Relaxed structures: ZrSe2 on ZrSeS

In the stack, the two sheets are strained by up to about 3% to share a cell.

The stack (S7Se21Zr14), relaxed in r2SCAN+rVV10:
42
Lattice="9.9644 0 0 -4.9822 8.6294 0 0 0 23.4761" pbc="T T F"
Se 2.135 0.41 7.013
Se 8.541 1.644 7.014
Se 4.982 2.876 7.014
Se 1.424 4.109 7.014
Se -2.137 5.342 7.014
Se 4.271 6.576 7.013
Se 0.712 7.808 7.014
Zr 0 0 8.619
Zr 6.406 1.232 8.622
Zr 2.847 2.465 8.621
Zr -0.713 3.697 8.62
Zr 5.694 4.932 8.622
Zr 2.137 6.165 8.62
Zr -1.425 7.398 8.621
S 4.266 0.823 9.995
S 0.719 2.052 9.99
S 7.12 3.282 9.993
S 3.562 4.527 9.989
S -0.003 5.751 9.979
S -3.563 6.984 9.997
S 2.846 8.223 9.994
Se 6.006 0.993 13.326
Se -0.407 2.224 13.331
Se 3.155 3.453 13.332
Se 6.715 4.695 13.328
Se 0.313 5.925 13.343
Se 3.872 7.152 13.326
Se -2.537 8.391 13.325
Zr 0.31 0.17 14.908
Zr 3.869 1.403 14.911
Zr 7.427 2.636 14.909
Zr 1.022 3.867 14.91
Zr 4.581 5.101 14.91
Zr -1.827 6.336 14.909
Zr 1.736 7.567 14.91
Se 8.139 0.58 16.49
Se 1.732 1.814 16.49
Se 5.293 3.046 16.49
Se -1.114 4.278 16.49
Se 2.446 5.512 16.49
Se 6.004 6.746 16.491
Se -0.402 7.979 16.49
